Relaxed structures from a DFT study of Au on Si's site next to interstitial F in Si (Fd-3m)

They can include metastable forms, forms that only their symmetry keeps from distorting, and reference structures, such as a clean host or a free molecule. Many lattices were held, and may come from another functional. Learned potentials proposed many of the starting structures, and made any amorphous part.

A supercell with the defect (1 Au, 1 F and 215 Si atoms, net moment 2 μB), relaxed in r2SCAN:
217
Lattice="16.3327 0 0 0 0 16.3327 0 -16.3327 0" pbc="T T T"
Si 11.57 -15.653 0.682
Si 0.693 -15.629 0.696
Si 6.132 -15.646 0.686
Si 3.406 -12.92 0.684
Si 8.848 -12.929 0.683
Si 14.29 -12.928 0.682
Si 0.675 -10.202 0.677
Si 6.125 -10.206 0.682
Si 11.572 -10.203 0.677
Si 3.399 -7.484 0.679
Si 8.848 -7.485 0.678
Si 14.285 -7.476 0.676
Si 6.125 -4.764 0.684
Si 11.563 -4.774 0.684
Si 3.429 -2.027 0.697
Si 8.848 -2.044 0.68
Si 14.306 -1.981 0.745
Si 0.759 -4.742 0.761
Si 4.765 -14.286 2.043
Si 10.208 -14.292 2.041
Si 2.041 -11.56 2.041
Si 7.486 -11.568 2.041
Si 12.93 -11.566 2.04
Si 4.762 -8.845 2.038
Si 10.211 -8.844 2.039
Si 15.645 -8.845 2.037
Si 7.487 -6.125 2.041
Si 12.936 -6.118 2.043
Si 10.201 -3.409 2.043
Si 2.048 -0.673 2.049
Si 7.492 -0.68 2.044
Si 15.655 -14.277 2.051
Si 2.098 -6.125 2.098
Si 4.779 -3.398 2.055
Si 15.671 -3.383 2.077
Si 12.929 -0.636 2.087
Si 8.851 -15.654 3.405
Si 3.407 -15.647 3.409
Si 14.298 -15.627 3.429
Si 0.683 -12.92 3.407
Si 6.126 -12.929 3.404
Si 11.57 -12.93 3.399
Si 3.402 -10.204 3.402
Si 8.847 -10.207 3.399
Si 14.293 -10.208 3.404
Si 0.68 -7.484 3.401
Si 6.123 -7.485 3.4
Si 11.571 -7.482 3.4
Si 3.439 -4.755 3.442
Si 8.841 -4.763 3.408
Si 14.297 -4.759 3.407
Si 0.695 -2.027 3.431
Si 6.134 -2.038 3.412
Si 11.57 -2.045 3.401
Si 2.042 -14.287 4.766
Si 7.486 -14.293 4.763
Si 12.927 -14.284 4.771
Si 4.762 -11.568 4.763
Si 10.205 -11.572 4.757
Si 15.652 -11.565 4.765
Si 2.04 -8.846 4.762
Si 7.481 -8.85 4.756
Si 12.93 -8.847 4.76
Si 4.783 -6.128 4.784
Si 10.207 -6.124 4.761
Si 15.655 -6.125 4.765
Si 2.052 -3.399 4.78
Si 7.488 -3.403 4.772
Si 12.931 -3.402 4.765
Si 4.766 -0.679 4.768
Si 10.209 -0.686 4.764
Si 15.656 -0.67 4.779
Si 6.126 -15.653 6.129
Si 11.57 -15.658 6.125
Si 0.684 -15.647 6.135
Si 3.402 -12.929 6.128
Si 8.847 -12.934 6.124
Si 14.296 -12.937 6.115
Si 0.682 -10.207 6.125
Si 6.121 -10.208 6.124
Si 11.567 -10.215 6.114
Si 3.399 -7.486 6.126
Si 8.84 -7.488 6.114
Si 14.292 -7.489 6.122
Si 0.682 -4.765 6.128
Si 6.13 -4.762 6.134
Si 11.567 -4.764 6.123
Si 3.408 -2.039 6.137
Si 8.849 -2.044 6.129
Si 14.291 -2.041 6.127
Si 4.762 -14.293 7.487
Si 10.205 -14.301 7.482
Si 15.653 -14.285 7.486
Si 2.04 -11.569 7.488
Si 7.481 -11.574 7.482
Si 12.924 -11.597 7.458
Si 10.195 -8.857 7.466
Si 4.757 -8.849 7.484
Si 15.652 -8.849 7.483
Si 2.041 -6.126 7.488
Si 7.48 -6.131 7.479
Si 12.927 -6.13 7.479
Si 4.769 -3.404 7.491
Si 10.21 -3.405 7.488
Si 15.652 -3.403 7.485
Si 2.042 -0.681 7.493
Si 7.487 -0.684 7.488
Si 12.931 -0.682 7.489
Si 8.847 -15.659 8.849
Si 14.293 -15.648 8.842
Si 6.122 -12.933 8.848
Si 11.567 -12.943 8.839
Si 14.295 -10.26 8.798
Si 3.398 -10.207 8.849
Si 8.841 -10.214 8.842
Si 0.676 -7.485 8.85
Si 6.116 -7.487 8.843
Si 11.555 -7.502 8.819
Si 3.404 -4.763 8.845
Si 8.83 -4.768 8.83
Si 14.287 -4.769 8.839
Si 3.403 -15.655 8.852
Si 0.682 -12.932 8.85
Si 0.677 -2.045 8.851
Si 6.127 -2.044 8.851
Si 11.572 -2.046 8.852
Si 12.896 -8.94 10.116
Si 2.041 -14.293 10.21
Si 7.481 -14.301 10.206
Si 12.93 -14.295 10.206
Si 4.758 -11.571 10.207
Si 10.194 -11.592 10.195
Si 15.653 -11.573 10.208
Si 7.47 -8.856 10.197
Si 2.038 -8.845 10.211
Si 4.761 -6.124 10.208
Si 10.171 -6.15 10.17
Si 15.631 -6.134 10.205
Si 2.037 -3.412 10.206
Si 7.487 -3.406 10.21
Si 12.933 -3.415 10.209
Si 4.763 -0.687 10.21
Si 10.211 -0.685 10.211
Si 15.648 -0.677 10.203
Si 14.26 -7.612 11.441
Si 11.514 -4.777 11.515
Si 0.681 -15.654 11.572
Si 6.122 -15.658 11.571
Si 11.571 -15.654 11.572
Si 3.399 -12.93 11.57
Si 8.837 -12.943 11.568
Si 14.291 -12.935 11.568
Si 0.675 -10.205 11.573
Si 6.116 -10.213 11.569
Si 11.552 -10.241 11.554
Si 3.399 -7.483 11.572
Si 8.824 -7.501 11.559
Si 0.675 -4.777 11.57
Si 6.121 -4.765 11.57
Si 3.398 -2.046 11.572
Si 8.85 -2.047 11.573
Si 14.285 -2.035 11.567
Si 12.714 -6.402 12.686
Si 4.773 -14.28 12.928
Si 10.206 -14.294 12.93
Si 15.654 -14.291 12.932
Si 2.039 -11.567 12.93
Si 7.468 -11.587 12.925
Si 12.926 -11.577 12.926
Si 10.143 -8.915 12.904
Si 4.76 -8.846 12.93
Si 15.629 -8.845 12.92
Si 2.042 -6.118 12.935
Si 7.48 -6.129 12.927
Si 4.764 -3.402 12.932
Si 10.207 -3.415 12.933
Si 15.78 -3.271 12.864
Si 7.487 -0.682 12.931
Si 12.935 -0.677 12.935
Si 2.088 -0.636 12.931
F 13.793 -5.636 13.613
Si 3.43 -15.624 14.299
Si 8.839 -15.646 14.292
Si 14.296 -15.649 14.298
Si 0.68 -12.928 14.292
Si 6.119 -12.93 14.293
Si 11.567 -12.934 14.292
Si 3.401 -10.207 14.291
Si 8.813 -10.245 14.294
Si 14.285 -10.214 14.286
Si 11.474 -7.577 14.271
Si 0.669 -7.475 14.28
Si 6.121 -7.488 14.293
Si 3.405 -4.759 14.298
Si 8.838 -4.767 14.29
Si 0.747 -1.976 14.313
Si 6.125 -2.04 14.293
Si 11.56 -2.031 14.284
Au 15.009 -3.999 15.025
Si 2.033 -8.842 15.643
Si 12.926 -8.844 15.635
Si 10.204 -6.129 15.637
Si 10.199 -0.674 15.65
Si 2.05 -14.278 15.655
Si 7.485 -14.283 15.654
Si 12.93 -14.29 15.655
Si 4.764 -11.563 15.653
Si 10.209 -11.571 15.652
Si 15.65 -11.567 15.651
Si 7.484 -8.848 15.651
Si 4.764 -6.123 15.655
Si 2.076 -3.383 15.673
Si 7.484 -3.402 15.653
Si 4.777 -0.669 15.656
Si 15.668 -0.649 15.672
Si 15.786 -6.164 15.787
Si 12.848 -3.273 15.779

A supercell with the defect (1 Au, 1 F and 63 Si atoms, net moment 2 μB), relaxed in r2SCAN:
65
Lattice="10.8884 0 0 0 0 10.8885 0 -10.8885 0" pbc="T T T"
Si 0.68 -10.185 0.687
Si 6.135 -10.199 0.678
Si 3.398 -7.482 0.674
Si 8.843 -7.459 0.655
Si 6.123 -4.777 0.671
Si 3.424 -2.032 0.695
Si 8.856 -2.004 0.727
Si 0.766 -4.741 0.775
Si 4.757 -8.845 2.027
Si 10.195 -8.822 2.019
Si 7.492 -6.117 2.031
Si 4.776 -3.414 2.036
Si 2.043 -0.671 2.042
Si 2.102 -6.129 2.099
Si 10.229 -3.378 2.075
Si 7.483 -0.661 2.06
Si 3.401 -10.206 3.404
Si 8.864 -10.212 3.372
Si 0.671 -7.482 3.396
Si 6.12 -7.485 3.378
Si 3.44 -4.755 3.43
Si 8.849 -4.76 3.394
Si 6.127 -2.054 3.398
Si 0.693 -2.026 3.432
Si 7.454 -8.911 4.687
Si 2.025 -8.847 4.757
Si 4.778 -6.134 4.769
Si 10.193 -6.13 4.752
Si 2.053 -3.41 4.763
Si 7.495 -3.406 4.758
Si 4.752 -0.704 4.755
Si 10.21 -0.654 4.758
Si 8.823 -7.587 6.011
Si 0.673 -10.201 6.142
Si 6.109 -10.235 6.111
Si 3.385 -7.489 6.116
Si 0.687 -4.778 6.103
Si 6.123 -4.759 6.124
Si 3.396 -2.055 6.136
Si 8.842 -2.016 6.098
Si 7.292 -6.406 7.295
Si 10.331 -3.273 7.358
Si 4.689 -8.917 7.456
Si 10.186 -8.833 7.481
Si 2.041 -6.115 7.482
Si 4.766 -3.406 7.498
Si 2.042 -0.678 7.487
Si 7.489 -0.678 7.481
F 8.358 -5.801 8.354
Si 8.842 -10.206 8.846
Si 6.004 -7.594 8.827
Si 0.66 -7.456 8.835
Si 6.113 -2.022 8.84
Si 3.366 -10.223 8.856
Si 3.395 -4.761 8.852
Si 0.705 -2.014 8.871
Au 9.576 -3.961 9.517
Si 2.024 -8.826 10.197
Si 7.478 -8.836 10.186
Si 4.756 -6.131 10.189
Si 2.07 -3.386 10.229
Si 4.761 -0.66 10.21
Si 10.212 -0.652 10.222
Si 10.337 -6.123 10.335
Si 7.409 -3.294 10.306

A supercell with the defect (1 Au, 1 F and 63 Si atoms, net moment 2 μB), relaxed in HSE06:
65
Lattice="10.8884 0 0 0 0 10.8885 0 -10.8885 0" pbc="T T T"
Si 0.681 -10.186 0.688
Si 6.133 -10.204 0.678
Si 3.398 -7.483 0.674
Si 8.841 -7.466 0.66
Si 6.124 -4.778 0.673
Si 3.424 -2.036 0.695
Si 8.857 -1.998 0.734
Si 0.76 -4.749 0.769
Si 4.756 -8.849 2.025
Si 10.196 -8.825 2.022
Si 7.491 -6.12 2.032
Si 4.777 -3.416 2.036
Si 2.043 -0.675 2.042
Si 2.098 -6.13 2.094
Si 10.228 -3.384 2.072
Si 7.485 -0.656 2.065
Si 3.401 -10.21 3.404
Si 8.863 -10.209 3.38
Si 0.671 -7.483 3.397
Si 6.117 -7.49 3.378
Si 3.433 -4.755 3.424
Si 8.849 -4.764 3.395
Si 6.13 -2.055 3.398
Si 0.691 -2.03 3.43
Si 7.455 -8.906 4.695
Si 2.025 -8.85 4.756
Si 4.766 -6.138 4.758
Si 10.194 -6.13 4.754
Si 2.053 -3.411 4.763
Si 7.495 -3.409 4.758
Si 4.754 -0.705 4.755
Si 10.209 -0.659 4.759
Si 8.824 -7.583 6.021
Si 0.673 -10.205 6.14
Si 6.11 -10.237 6.112
Si 3.383 -7.493 6.116
Si 0.69 -4.779 6.106
Si 6.105 -4.764 6.106
Si 3.397 -2.056 6.136
Si 8.842 -2.02 6.101
Si 7.282 -6.396 7.288
Si 10.344 -3.264 7.359
Si 4.694 -8.915 7.456
Si 10.187 -8.838 7.481
Si 2.042 -6.119 7.483
Si 4.766 -3.409 7.495
Si 2.05 -0.673 7.484
Si 7.49 -0.68 7.481
F 8.314 -5.714 8.324
Si 8.842 -10.209 8.847
Si 6.011 -7.592 8.827
Si 0.662 -7.463 8.835
Si 6.117 -2.028 8.839
Si 3.372 -10.222 8.856
Si 3.396 -4.764 8.851
Si 0.716 -2.006 8.873
Au 9.604 -3.945 9.542
Si 2.027 -8.829 10.197
Si 7.479 -8.841 10.188
Si 4.759 -6.132 10.19
Si 2.069 -3.391 10.229
Si 4.763 -0.666 10.208
Si 10.213 -0.654 10.222
Si 10.332 -6.136 10.332
Si 7.414 -3.289 10.313

A supercell with the defect (1 Au, 1 F and 63 Si atoms, net moment 2 μB), relaxed in PBEsol:
65
Lattice="10.8884 0 0 0 0 10.8885 0 -10.8885 0" pbc="T T T"
Si 8.842 -7.45 0.646
Si 0.677 -10.187 0.688
Si 6.136 -10.199 0.68
Si 3.393 -7.485 0.673
Si 6.119 -4.782 0.673
Si 3.424 -2.032 0.695
Si 8.855 -2.019 0.724
Si 0.768 -4.744 0.783
Si 4.753 -8.847 2.026
Si 10.193 -8.815 2.009
Si 7.491 -6.119 2.032
Si 4.775 -3.414 2.033
Si 2.042 -0.673 2.043
Si 2.111 -6.134 2.109
Si 10.23 -3.38 2.078
Si 7.482 -0.668 2.058
Si 3.4 -10.208 3.406
Si 8.866 -10.212 3.361
Si 0.667 -7.485 3.394
Si 6.114 -7.484 3.377
Si 3.448 -4.752 3.438
Si 8.848 -4.763 3.393
Si 6.124 -2.057 3.397
Si 0.691 -2.025 3.434
Si 7.445 -8.918 4.677
Si 2.023 -8.848 4.757
Si 4.787 -6.132 4.781
Si 10.189 -6.133 4.75
Si 2.051 -3.409 4.763
Si 7.494 -3.405 4.754
Si 4.748 -0.707 4.758
Si 10.211 -0.648 4.757
Si 8.821 -7.599 6.002
Si 0.674 -10.202 6.146
Si 6.109 -10.239 6.112
Si 3.384 -7.488 6.115
Si 0.689 -4.785 6.097
Si 6.136 -4.755 6.137
Si 3.392 -2.059 6.139
Si 8.84 -2.013 6.09
Si 7.312 -6.405 7.306
Si 10.334 -3.271 7.34
Si 4.689 -8.916 7.452
Si 10.183 -8.834 7.482
Si 2.041 -6.116 7.482
Si 4.763 -3.407 7.5
Si 2.038 -0.685 7.491
Si 7.49 -0.681 7.482
F 8.428 -5.816 8.355
Si 8.84 -10.21 8.847
Si 6.006 -7.591 8.83
Si 0.644 -7.444 8.831
Si 6.107 -2.02 8.838
Si 3.359 -10.216 8.858
Si 3.393 -4.762 8.854
Si 0.697 -2.025 8.88
Au 9.607 -3.895 9.531
Si 2.009 -8.818 10.195
Si 7.478 -8.837 10.187
Si 4.752 -6.133 10.191
Si 2.068 -3.39 10.234
Si 4.757 -0.654 10.213
Si 10.206 -0.658 10.225
Si 10.318 -6.091 10.322
Si 7.405 -3.31 10.293

A supercell with the defect (1 Au, 1 F and 63 Si atoms, net moment 2 μB), relaxed in RPBE:
65
Lattice="10.8884 0 0 0 0 10.8885 0 -10.8885 0" pbc="T T T"
Si 0.68 -10.186 0.689
Si 6.134 -10.2 0.678
Si 3.395 -7.482 0.672
Si 8.839 -7.46 0.654
Si 6.12 -4.782 0.671
Si 3.425 -2.033 0.695
Si 8.854 -2.003 0.732
Si 0.768 -4.743 0.779
Si 4.753 -8.847 2.024
Si 10.194 -8.821 2.015
Si 7.49 -6.119 2.032
Si 4.776 -3.416 2.033
Si 2.042 -0.674 2.043
Si 2.107 -6.13 2.103
Si 10.228 -3.38 2.076
Si 7.481 -0.659 2.064
Si 3.4 -10.207 3.404
Si 8.866 -10.21 3.37
Si 0.669 -7.482 3.392
Si 6.115 -7.486 3.376
Si 3.443 -4.754 3.433
Si 8.849 -4.762 3.393
Si 6.126 -2.057 3.397
Si 0.693 -2.028 3.434
Si 7.448 -8.914 4.684
Si 2.022 -8.848 4.754
Si 4.778 -6.135 4.771
Si 10.191 -6.132 4.751
Si 2.052 -3.412 4.765
Si 7.494 -3.407 4.756
Si 4.751 -0.707 4.754
Si 10.209 -0.655 4.758
Si 8.823 -7.592 6.006
Si 0.673 -10.202 6.141
Si 6.109 -10.239 6.111
Si 3.382 -7.491 6.113
Si 0.688 -4.784 6.1
Si 6.122 -4.758 6.123
Si 3.395 -2.057 6.136
Si 8.839 -2.017 6.095
Si 7.29 -6.408 7.291
Si 10.344 -3.263 7.344
Si 4.688 -8.919 7.451
Si 10.184 -8.835 7.48
Si 2.041 -6.118 7.483
Si 4.764 -3.408 7.497
Si 2.046 -0.676 7.484
Si 7.49 -0.681 7.482
F 8.374 -5.785 8.356
Si 8.841 -10.208 8.846
Si 6.001 -7.596 8.827
Si 0.655 -7.457 8.833
Si 6.111 -2.023 8.838
Si 3.365 -10.22 8.859
Si 3.394 -4.762 8.851
Si 0.712 -2.009 8.872
Au 9.615 -3.913 9.548
Si 2.019 -8.824 10.197
Si 7.476 -8.838 10.186
Si 4.754 -6.132 10.188
Si 2.07 -3.388 10.229
Si 4.76 -0.66 10.21
Si 10.211 -0.653 10.223
Si 10.335 -6.124 10.337
Si 7.402 -3.294 10.309
